Relaxed crystal structures

Fe2GeO5 (I41/amd), relaxed in r2SCAN+U:
{"group": "I4_1/amd", "origin": 2, "cell": {"a": 5.538, "c": 12.613}, "sites": [["Fe", "8d", 0, 0, 0.5], ["Ge", "4a", 0, 0.75, 0.125], ["O", "4b", 0, 0.25, 0.375], ["O", "16h", 0, 0.4856, 0.1992]]}

FeSbO4 (P21/c), relaxed in r2SCAN+U:
{"group": "P2_1/c", "cell": {"a": 6.164, "b": 4.655, "c": 5.59, "beta": 123.64}, "sites": [["Fe", "2a", 0, 0, 0], ["Sb", "2b", 0.5, 0, 0], ["O", "4e", 0.16, 0.3098, 0.3088], ["O", "4e", 0.6497, 0.2965, 0.3083]]}

FeSbO4 (Pnc2), relaxed in r2SCAN+U:
{"group": "Pnc2", "cell": {"a": 5.064, "b": 4.614, "c": 5.601}, "sites": [["Fe", "2a", 0, 0, 0.16], ["Sb", "2b", 0.5, 0, 0.8312], ["O", "4c", 0.1754, 0.277, 0.3757], ["O", "4c", 0.3327, 0.7357, 0.5983]]}
